Relaxed structures from a DFT study of gaseous MgH(OMe); name: hydrido(methoxo)magnesium

They can include metastable forms and fragments. An ion may have rearranged or come apart. Learned potentials proposed many of the starting structures.

The neutral form of MgH(OMe) (1 C, 4 H, 1 Mg and 1 O atoms, singlet), relaxed in ωB97X-D3(BJ):
7
pbc="F F F"
Mg 0.878 1.211 1.304
H 1.62 2.247 2.413
C -0.516 -0.714 -0.767
O 0.1 0.129 0.144
H 0.191 -1.452 -1.173
H -1.344 -1.269 -0.305
H -0.93 -0.153 -1.617

The cation of MgH(OMe) (1 C, 4 H, 1 Mg and 1 O atoms, charge +1, doublet), relaxed in ωB97X-D3(BJ):
7
pbc="F F F"
Mg -1.312 -1.566 0.431
H -2.232 -2.835 0.956
C 0.76 0.89 -0.227
O -0.216 -0.045 -0.215
H 1.424 0.874 0.637
H 0.274 1.88 -0.386
H 1.301 0.801 -1.197

The anion of MgH(OMe) (1 C, 4 H, 1 Mg and 1 O atoms, charge -1, doublet), relaxed in ωB97X-D3(BJ):
7
pbc="F F F"
Mg 1.408 0.903 1.082
H 1.349 2.167 2.332
C -0.553 -0.628 -0.698
O -0.143 0.267 0.262
H 0.277 -1.215 -1.137
H -1.275 -1.365 -0.296
H -1.062 -0.129 -1.545
